Relaxed crystal structures

AgMo6Te6 (C2/m), relaxed in r2SCAN+D4:
{"group": "C2/m", "cell": {"a": 17.766, "b": 4.574, "c": 9.315, "beta": 119.6}, "sites": [["Ag", "2a", 0, 0, 0], ["Mo", "4i", 0.1534, 0, 0.3788], ["Mo", "4i", 0.2842, 0, 0.6855], ["Mo", "4i", 0.3138, 0, 0.4342], ["Te", "4i", 0.1157, 0, 0.6386], ["Te", "4i", 0.1816, 0, 0.1018], ["Te", "4i", 0.4593, 0, 0.7491]]}

MoTe2 (P-62c), relaxed in vdW-DF-cx:
{"group": "P-62c", "cell": {"a": 9.274, "c": 14.707}, "sites": [["Mo", "2c", "1/3", "2/3", 0.25], ["Mo", "6h", 0.4788, 0.0962, 0.25], ["Mo", "6h", 0.7595, 0.9495, 0.25], ["Te", "4f", "1/3", "2/3", 0.6255], ["Te", "12i", 0.8108, 0.7601, 0.1275], ["Te", "12i", 0.0966, 0.6196, 0.126]]}
